Relaxed structures from a DFT study of these cases:
- the reaction Zn(hfac)* + F* → Zn vacancy + ZnF(hfac)(g) at a top Zn atom (originally bonded to 4 F and 1 O) on fluorinated wurtzite ZnO(10-10), with 11.9 F per nm²
- the reaction Zn* + F* + Hhfac(g) → Zn(hfac)* + HF(g) at a top Zn atom (originally bonded to 4 F and 1 O) on fluorinated wurtzite ZnO(10-10), with 11.9 F per nm²
- the reaction Zn* + 2 F* → Zn vacancy + ZnF2(g) at a top Zn atom (originally bonded to 4 F and 1 O) on fluorinated wurtzite ZnO(10-10), with 11.9 F per nm²
- the reaction Zn* + 2 F* + Hhfac(g) → Zn vacancy + ZnF(hfac)(g) + HF(g) at a top Zn atom (originally bonded to 4 F and 1 O) on fluorinated wurtzite ZnO(10-10), with 11.9 F per nm²
- a top Zn atom (originally bonded to 4 F and 1 O) carrying 1 hfac (the surface has 1 F fewer) on fluorinated wurtzite ZnO(10-10), with 11.9 F per nm²

They can include metastable forms and reference structures, such as a clean host or a free molecule. Learned potentials proposed many of the starting structures, and made any amorphous part.

A slab (C5F37HO50Zn64), relaxed in r2SCAN+rVV10 with the first 72 atoms held:
157
Lattice="12.232 0 0 -5.4269 10.9622 0 0 0 32.5" pbc="T T F"
F 7.604 2.604 6
F 3.189 5.344 6
F -1.225 8.085 6
F 6.592 10.825 6
F 5.708 0.108 6.566
F 1.293 2.848 6.566
F 9.11 5.589 6.566
F 4.696 8.329 6.566
Zn 0.763 1.065 7.164
Zn 8.58 3.806 7.164
Zn 4.166 6.546 7.164
Zn -0.249 9.287 7.164
Zn 6.806 1.475 7.353
Zn 2.391 4.216 7.353
Zn -2.023 6.957 7.353
Zn 5.794 9.697 7.353
O 2.419 0.333 7.753
O 10.237 3.073 7.753
O 5.822 5.814 7.753
O 1.407 8.554 7.753
F 8.484 0.379 7.923
F 4.069 3.119 7.923
F -0.345 5.86 7.923
F 7.472 8.6 7.923
O 11.643 0.29 8.563
Zn 10.093 1.431 8.645
O 7.228 3.031 8.563
Zn 5.678 4.171 8.645
O 2.813 5.771 8.563
Zn 1.264 6.912 8.645
O -1.601 8.512 8.563
Zn -3.151 9.652 8.645
Zn 3.641 1.34 8.679
Zn -0.774 4.081 8.679
Zn 7.043 6.822 8.679
Zn 2.629 9.562 8.679
F 5.519 0.695 8.988
F 1.105 3.436 8.988
F 8.922 6.176 8.988
F 4.507 8.917 8.988
Zn 12.2 0.006 10.413
Zn 7.785 2.747 10.413
Zn 3.371 5.487 10.413
Zn -1.044 8.228 10.413
O 9.46 1.704 10.505
O 5.045 4.444 10.505
O 0.63 7.185 10.505
O -3.784 9.925 10.505
O 3.331 1.725 10.573
O -1.083 4.466 10.573
O 6.734 7.206 10.573
O 2.319 9.947 10.573
Zn 6.114 0.017 10.766
Zn 1.699 2.757 10.766
Zn -2.716 5.498 10.766
Zn 5.102 8.238 10.766
Zn 9.171 0.023 11.44
Zn 10.832 2.724 11.447
Zn 4.756 2.763 11.44
Zn 0.342 5.504 11.44
Zn 6.417 5.465 11.447
Zn -4.073 8.244 11.44
Zn 2.002 8.205 11.447
Zn -2.412 10.946 11.447
O 0.27 1.677 11.48
O 6.446 1.766 11.519
O 8.087 4.417 11.48
O 2.031 4.507 11.519
O -2.384 7.247 11.519
O 3.673 7.158 11.48
O -0.742 9.898 11.48
O 5.433 9.988 11.519
O 2.479 0.297 13.343
O 8.659 0.389 13.31
O 4.243 3.13 13.308
Zn 8.614 4.044 13.338
O 5.883 5.769 13.341
O -0.16 5.87 13.321
Zn 4.195 6.799 13.346
O 1.475 8.512 13.345
O 7.67 8.614 13.302
Zn -0.2 9.556 13.343
Zn 0.798 1.338 13.351
Zn 6.983 1.411 13.379
O 10.309 3.033 13.352
Zn 2.558 4.146 13.38
Zn -1.838 6.895 13.377
Zn 5.991 9.626 13.363
Zn 7.34 6.847 14.01
Zn 2.917 9.593 14.041
Zn 3.906 1.382 14.06
Zn -0.514 4.134 14.093
O 5.549 0.346 14.218
O 1.121 3.086 14.229
O 8.962 5.796 14.176
O 4.552 8.559 14.184
O 11.668 0.334 14.316
O 2.836 5.816 14.33
O -1.542 8.562 14.327
Zn 9.994 1.366 14.423
O 7.266 3.069 14.351
Zn 5.584 4.102 14.421
Zn 1.163 6.854 14.442
Zn -3.227 9.582 14.425
F 3.313 2.047 15.843
F 6.775 7.55 15.775
F 2.299 10.215 15.837
F -1.11 4.842 15.884
Zn 0.085 0.034 16.147
Zn 1.423 2.723 16.134
Zn 9.21 5.443 16.086
Zn 4.912 8.166 16.066
Zn 0.416 10.919 16.106
Zn 7.903 2.802 16.214
Zn 3.463 5.51 16.185
Zn -0.954 8.281 16.205
O 9.441 1.639 16.279
O 5.017 4.373 16.267
O 0.631 7.171 16.312
O -3.787 9.887 16.268
F -2.688 7.302 16.618
F 6.293 1.723 16.894
F 1.82 4.514 16.85
F 5.27 9.95 16.861
O 3.693 7.18 17.005
O 0.272 1.644 17.07
O 8.02 4.463 17.079
O -0.776 9.927 17.086
Zn 9.024 0.067 17.455
Zn 4.613 2.818 17.472
Zn 0.102 5.63 17.544
Zn 2.048 7.961 17.511
Zn 7.995 8.315 17.468
Zn -2.453 10.658 17.64
Zn 10.84 2.334 17.677
Zn 6.347 5.183 17.652
F 6.77 7.01 18.188
F 3.524 1.458 18.276
F -0.726 4.023 18.302
F 2.487 9.687 18.271
F 9.848 1.143 18.835
F 5.411 3.954 18.825
O -1.302 6.595 18.753
F -3.35 9.382 18.814
O 1.441 6.536 18.854
C -1.179 6.664 19.989
F 8.677 6.693 20.042
C 1.243 6.638 20.122
F 3.234 7.816 20.505
F 3.294 5.66 20.718
C 0.021 6.659 20.74
C -2.478 6.788 20.813
C 2.54 6.746 20.924
F -2.51 7.958 21.462
F -2.527 5.807 21.73
H -0.034 6.72 21.816
F 2.326 6.87 22.236

A slab (C5F37HO50Zn64), relaxed in r2SCAN+rVV10 with the first 72 atoms held:
157
Lattice="12.232 0 0 -5.4269 10.9622 0 0 0 32.5" pbc="T T F"
F 7.604 2.604 6
F 3.189 5.344 6
F -1.225 8.085 6
F 6.592 10.825 6
F 5.708 0.108 6.566
F 1.293 2.848 6.566
F 9.11 5.589 6.566
F 4.696 8.329 6.566
Zn 0.763 1.065 7.164
Zn 8.58 3.806 7.164
Zn 4.166 6.546 7.164
Zn -0.249 9.287 7.164
Zn 6.806 1.475 7.353
Zn 2.391 4.216 7.353
Zn -2.023 6.957 7.353
Zn 5.794 9.697 7.353
O 2.419 0.333 7.753
O 10.237 3.073 7.753
O 5.822 5.814 7.753
O 1.407 8.554 7.753
F 8.484 0.379 7.923
F 4.069 3.119 7.923
F -0.345 5.86 7.923
F 7.472 8.6 7.923
O 11.643 0.29 8.563
Zn 10.093 1.431 8.645
O 7.228 3.031 8.563
Zn 5.678 4.171 8.645
O 2.813 5.771 8.563
Zn 1.264 6.912 8.645
O -1.601 8.512 8.563
Zn -3.151 9.652 8.645
Zn 3.641 1.34 8.679
Zn -0.774 4.081 8.679
Zn 7.043 6.822 8.679
Zn 2.629 9.562 8.679
F 5.519 0.695 8.988
F 1.105 3.436 8.988
F 8.922 6.176 8.988
F 4.507 8.917 8.988
Zn 12.2 0.006 10.413
Zn 7.785 2.747 10.413
Zn 3.371 5.487 10.413
Zn -1.044 8.228 10.413
O 9.46 1.704 10.505
O 5.045 4.444 10.505
O 0.63 7.185 10.505
O -3.784 9.925 10.505
O 3.331 1.725 10.573
O -1.083 4.466 10.573
O 6.734 7.206 10.573
O 2.319 9.947 10.573
Zn 6.114 0.017 10.766
Zn 1.699 2.757 10.766
Zn -2.716 5.498 10.766
Zn 5.102 8.238 10.766
Zn 9.171 0.023 11.44
Zn 10.832 2.724 11.447
Zn 4.756 2.763 11.44
Zn 0.342 5.504 11.44
Zn 6.417 5.465 11.447
Zn -4.073 8.244 11.44
Zn 2.002 8.205 11.447
Zn -2.412 10.946 11.447
O 0.27 1.677 11.48
O 6.446 1.766 11.519
O 8.087 4.417 11.48
O 2.031 4.507 11.519
O -2.384 7.247 11.519
O 3.673 7.158 11.48
O -0.742 9.898 11.48
O 5.433 9.988 11.519
O 2.479 0.287 13.342
O 8.621 0.404 13.291
Zn 0.799 1.317 13.339
O 10.298 3.031 13.327
O 4.249 3.14 13.306
O -0.171 5.841 13.344
Zn 4.241 6.818 13.339
O 1.454 8.527 13.313
O 7.673 8.585 13.329
Zn -0.229 9.555 13.348
Zn 6.95 1.424 13.383
Zn 8.617 4.068 13.35
Zn 2.568 4.161 13.375
O 5.934 5.807 13.353
Zn -1.853 6.893 13.388
Zn 6 9.603 13.37
Zn 3.895 1.388 14.041
Zn 2.868 9.621 14.014
Zn -0.522 4.098 14.088
Zn 7.409 6.834 14.14
O 5.53 0.346 14.226
O 1.141 3.075 14.202
O 4.501 8.599 14.172
O 11.636 0.345 14.292
O 7.245 3.086 14.327
O 9.028 5.744 14.27
O 2.87 5.83 14.323
O -1.54 8.558 14.335
Zn 9.963 1.374 14.37
Zn 5.582 4.139 14.399
Zn 1.188 6.871 14.376
Zn -3.233 9.574 14.464
F 3.331 2.07 15.836
F 6.564 7.575 15.795
F 2.248 10.174 15.842
F -1.059 4.354 16.03
Zn -0.01 0.154 16.147
Zn 1.446 2.709 16.089
Zn 4.741 8.253 16.067
Zn 0.339 10.874 16.105
O 9.397 1.654 16.216
Zn 7.876 2.853 16.172
Zn 3.505 5.57 16.176
O 0.655 7.202 16.216
F -3.14 7.568 16.168
O 5.041 4.412 16.258
Zn 9.335 5.561 16.262
Zn -1.087 8.152 16.266
O -3.862 10.061 16.255
F 6.281 1.699 16.861
F 1.886 4.491 16.866
F 5.207 10.013 16.89
O 0.21 1.771 17.078
O 8.067 4.474 17.085
O 3.603 7.218 17.07
O -0.831 9.848 17.081
Zn 0.176 5.576 17.323
Zn 8.935 0.14 17.432
Zn 4.637 2.836 17.442
Zn 7.828 8.454 17.409
F -1.58 6.424 17.547
Zn 1.946 8.056 17.464
Zn 10.755 2.431 17.57
Zn 6.393 5.202 17.636
Zn -2.476 10.666 17.623
F 6.85 7.004 18.234
F 3.544 1.468 18.257
F 2.447 9.742 18.286
O -0.427 4.103 18.698
F 9.683 1.342 18.766
F 5.398 3.992 18.807
O 1.127 6.619 18.815
F -3.468 9.44 18.783
C 0.008 4.084 19.891
C 1.333 6.182 19.986
F -0.187 1.748 20.11
F 3.337 7.385 20.213
C 0.844 5.002 20.531
C -0.487 2.892 20.733
F 10.419 2.977 20.869
C 2.194 7.115 20.851
F 1.536 8.265 21.039
H 1.113 4.786 21.552
F 0.057 2.856 21.951
F 2.485 6.593 22.043

A slab (C5F37HO50Zn64), relaxed in r2SCAN+rVV10 with the first 72 atoms held:
157
Lattice="12.232 0 0 -5.4269 10.9622 0 0 0 32.5" pbc="T T F"
F 7.604 2.604 6
F 3.189 5.344 6
F -1.225 8.085 6
F 6.592 10.825 6
F 5.708 0.108 6.566
F 1.293 2.848 6.566
F 9.11 5.589 6.566
F 4.696 8.329 6.566
Zn 0.763 1.065 7.164
Zn 8.58 3.806 7.164
Zn 4.166 6.546 7.164
Zn -0.249 9.287 7.164
Zn 6.806 1.475 7.353
Zn 2.391 4.216 7.353
Zn -2.023 6.957 7.353
Zn 5.794 9.697 7.353
O 2.419 0.333 7.753
O 10.237 3.073 7.753
O 5.822 5.814 7.753
O 1.407 8.554 7.753
F 8.484 0.379 7.923
F 4.069 3.119 7.923
F -0.345 5.86 7.923
F 7.472 8.6 7.923
O 11.643 0.29 8.563
Zn 10.093 1.431 8.645
O 7.228 3.031 8.563
Zn 5.678 4.171 8.645
O 2.813 5.771 8.563
Zn 1.264 6.912 8.645
O -1.601 8.512 8.563
Zn -3.151 9.652 8.645
Zn 3.641 1.34 8.679
Zn -0.774 4.081 8.679
Zn 7.043 6.822 8.679
Zn 2.629 9.562 8.679
F 5.519 0.695 8.988
F 1.105 3.436 8.988
F 8.922 6.176 8.988
F 4.507 8.917 8.988
Zn 12.2 0.006 10.413
Zn 7.785 2.747 10.413
Zn 3.371 5.487 10.413
Zn -1.044 8.228 10.413
O 9.46 1.704 10.505
O 5.045 4.444 10.505
O 0.63 7.185 10.505
O -3.784 9.925 10.505
O 3.331 1.725 10.573
O -1.083 4.466 10.573
O 6.734 7.206 10.573
O 2.319 9.947 10.573
Zn 6.114 0.017 10.766
Zn 1.699 2.757 10.766
Zn -2.716 5.498 10.766
Zn 5.102 8.238 10.766
Zn 9.171 0.023 11.44
Zn 10.832 2.724 11.447
Zn 4.756 2.763 11.44
Zn 0.342 5.504 11.44
Zn 6.417 5.465 11.447
Zn -4.073 8.244 11.44
Zn 2.002 8.205 11.447
Zn -2.412 10.946 11.447
O 0.27 1.677 11.48
O 6.446 1.766 11.519
O 8.087 4.417 11.48
O 2.031 4.507 11.519
O -2.384 7.247 11.519
O 3.673 7.158 11.48
O -0.742 9.898 11.48
O 5.433 9.988 11.519
O 2.492 0.277 13.348
O 8.669 0.385 13.314
Zn 0.807 1.298 13.331
O 10.291 3.037 13.334
O 4.256 3.134 13.307
Zn 8.613 4.078 13.349
O 5.881 5.781 13.34
O -0.157 5.861 13.319
O 7.655 8.613 13.315
Zn 7.008 1.428 13.363
Zn 2.581 4.159 13.375
Zn 4.198 6.822 13.351
Zn -1.84 6.879 13.372
O 1.468 8.508 13.353
Zn -0.22 9.544 13.351
Zn 5.972 9.624 13.379
Zn 3.934 1.366 14.027
Zn -0.482 4.095 14.022
Zn 7.307 6.867 14.062
Zn 2.883 9.607 14.076
O 5.578 0.348 14.163
O 1.15 3.056 14.175
O 8.948 5.826 14.219
O 4.528 8.573 14.224
O 11.67 0.338 14.324
O 7.266 3.083 14.347
O 2.846 5.826 14.334
O -1.558 8.531 14.333
Zn 9.999 1.373 14.413
Zn 5.582 4.116 14.423
Zn 1.166 6.854 14.447
Zn -3.224 9.575 14.446
F 3.368 2.043 15.813
F -1.109 4.701 15.82
F 6.668 7.485 15.847
F 2.283 10.253 15.872
Zn 1.475 2.624 16.05
Zn 5.868 0.023 16.074
Zn 9.255 5.455 16.107
Zn 4.797 8.209 16.129
Zn 0.06 0.066 16.176
Zn 7.907 2.808 16.197
Zn 3.491 5.563 16.192
Zn -0.922 8.298 16.216
O 9.464 1.67 16.27
O 5.034 4.416 16.274
O 0.583 7.103 16.319
O -3.854 9.857 16.271
F 1.889 4.419 16.744
O -0.94 10.057 16.824
F 6.283 1.768 16.902
F -2.541 7.218 16.894
F 5.303 9.957 16.896
O 3.547 7.224 17.049
O 0.241 1.716 17.058
O 8.067 4.451 17.084
Zn 0.241 5.475 17.334
Zn 9.103 0.154 17.5
Zn 4.592 2.855 17.475
Zn 7.998 8.31 17.462
Zn 10.833 2.488 17.642
Zn 6.399 5.17 17.656
Zn -2.499 10.698 17.662
Zn 1.947 7.939 17.779
F 3.444 1.526 18.26
F -0.916 4.274 18.277
F 6.927 6.947 18.283
F 2.77 9.704 18.328
F 9.888 1.319 18.847
F 5.415 3.973 18.827
O 1.457 6.119 18.847
F -3.366 9.406 18.817
O 0.403 8.621 18.906
F 1.326 3.746 20.062
C 1.112 6.1 20.085
C 0.131 8.31 20.081
F -0.968 10.421 20.159
C 1.532 4.825 20.825
C 0.47 7.115 20.752
C -0.664 9.354 20.896
F 2.844 4.892 21.098
F -1.794 8.819 21.37
H 0.205 6.996 21.791
F 0.071 9.762 21.943
F 0.872 4.664 21.975

A slab (C5F37HO50Zn64), relaxed in r2SCAN+rVV10 with the first 72 atoms held:
157
Lattice="12.232 0 0 -5.4269 10.9622 0 0 0 32.5" pbc="T T F"
F 7.604 2.604 6
F 3.189 5.344 6
F -1.225 8.085 6
F 6.592 10.825 6
F 5.708 0.108 6.566
F 1.293 2.848 6.566
F 9.11 5.589 6.566
F 4.696 8.329 6.566
Zn 0.763 1.065 7.164
Zn 8.58 3.806 7.164
Zn 4.166 6.546 7.164
Zn -0.249 9.287 7.164
Zn 6.806 1.475 7.353
Zn 2.391 4.216 7.353
Zn -2.023 6.957 7.353
Zn 5.794 9.697 7.353
O 2.419 0.333 7.753
O 10.237 3.073 7.753
O 5.822 5.814 7.753
O 1.407 8.554 7.753
F 8.484 0.379 7.923
F 4.069 3.119 7.923
F -0.345 5.86 7.923
F 7.472 8.6 7.923
O 11.643 0.29 8.563
Zn 10.093 1.431 8.645
O 7.228 3.031 8.563
Zn 5.678 4.171 8.645
O 2.813 5.771 8.563
Zn 1.264 6.912 8.645
O -1.601 8.512 8.563
Zn -3.151 9.652 8.645
Zn 3.641 1.34 8.679
Zn -0.774 4.081 8.679
Zn 7.043 6.822 8.679
Zn 2.629 9.562 8.679
F 5.519 0.695 8.988
F 1.105 3.436 8.988
F 8.922 6.176 8.988
F 4.507 8.917 8.988
Zn 12.2 0.006 10.413
Zn 7.785 2.747 10.413
Zn 3.371 5.487 10.413
Zn -1.044 8.228 10.413
O 9.46 1.704 10.505
O 5.045 4.444 10.505
O 0.63 7.185 10.505
O -3.784 9.925 10.505
O 3.331 1.725 10.573
O -1.083 4.466 10.573
O 6.734 7.206 10.573
O 2.319 9.947 10.573
Zn 6.114 0.017 10.766
Zn 1.699 2.757 10.766
Zn -2.716 5.498 10.766
Zn 5.102 8.238 10.766
Zn 9.171 0.023 11.44
Zn 10.832 2.724 11.447
Zn 4.756 2.763 11.44
Zn 0.342 5.504 11.44
Zn 6.417 5.465 11.447
Zn -4.073 8.244 11.44
Zn 2.002 8.205 11.447
Zn -2.412 10.946 11.447
O 0.27 1.677 11.48
O 6.446 1.766 11.519
O 8.087 4.417 11.48
O 2.031 4.507 11.519
O -2.384 7.247 11.519
O 3.673 7.158 11.48
O -0.742 9.898 11.48
O 5.433 9.988 11.519
O 2.479 0.287 13.342
O 8.614 0.401 13.282
Zn 0.803 1.318 13.338
O 10.298 3.038 13.322
O 4.244 3.146 13.306
Zn 4.243 6.82 13.339
O 1.448 8.518 13.313
O 7.679 8.582 13.33
Zn -0.231 9.554 13.348
Zn 6.944 1.424 13.385
Zn 8.615 4.071 13.35
Zn 2.561 4.165 13.38
O -0.17 5.839 13.351
O 5.938 5.812 13.356
Zn -1.852 6.892 13.386
Zn 6.007 9.599 13.367
Zn 3.892 1.394 14.041
Zn 2.869 9.614 13.996
Zn -0.529 4.101 14.104
O 5.522 0.346 14.224
O 1.134 3.075 14.207
Zn 7.413 6.835 14.151
O 4.504 8.601 14.17
O 11.645 0.34 14.292
Zn 9.971 1.366 14.337
O 7.239 3.091 14.319
O 9.033 5.744 14.278
O 2.873 5.836 14.325
O -1.542 8.556 14.337
Zn 5.578 4.144 14.4
Zn 1.187 6.869 14.39
Zn -3.233 9.576 14.466
F 3.318 2.077 15.832
F 6.571 7.609 15.799
F 2.236 10.16 15.813
Zn 1.429 2.709 16.095
F -1.058 4.323 16.061
Zn 4.741 8.275 16.07
Zn 0.33 10.863 16.103
Zn -0.014 0.147 16.151
O 9.402 1.651 16.169
Zn 7.884 2.854 16.158
Zn 3.516 5.587 16.179
O 0.652 7.199 16.236
F -3.124 7.557 16.194
O 5.045 4.421 16.264
Zn 9.354 5.549 16.267
Zn -1.09 8.144 16.266
O -3.863 10.056 16.257
F 6.298 1.686 16.836
F 1.903 4.494 16.84
F 5.179 10.04 16.904
O 0.207 1.758 17.102
O 8.079 4.466 17.08
O 3.598 7.242 17.07
O -0.834 9.835 17.084
Zn 8.885 0.179 17.396
Zn 4.653 2.824 17.421
Zn 0.198 5.596 17.374
Zn 7.827 8.446 17.416
Zn 1.94 8.089 17.467
Zn 10.738 2.418 17.552
F -1.569 6.391 17.573
Zn -2.477 10.655 17.628
Zn 6.408 5.184 17.651
F 3.586 1.445 18.237
F 6.845 6.992 18.236
F 2.377 9.809 18.25
F 9.508 1.475 18.715
O -0.208 4.066 18.718
F 5.462 3.921 18.8
O 1.271 6.593 18.834
F -3.485 9.446 18.789
C 0.602 3.833 19.663
C 1.892 5.947 19.734
F -0.601 1.811 20.026
F 4.23 6.171 19.974
F 1.562 1.723 20.121
F 3.039 7.976 20.149
C 1.62 4.655 20.157
C 0.491 2.476 20.39
C 3.069 6.672 20.415
H 2.224 4.259 20.961
F 0.44 2.665 21.717
F 3.027 6.508 21.743
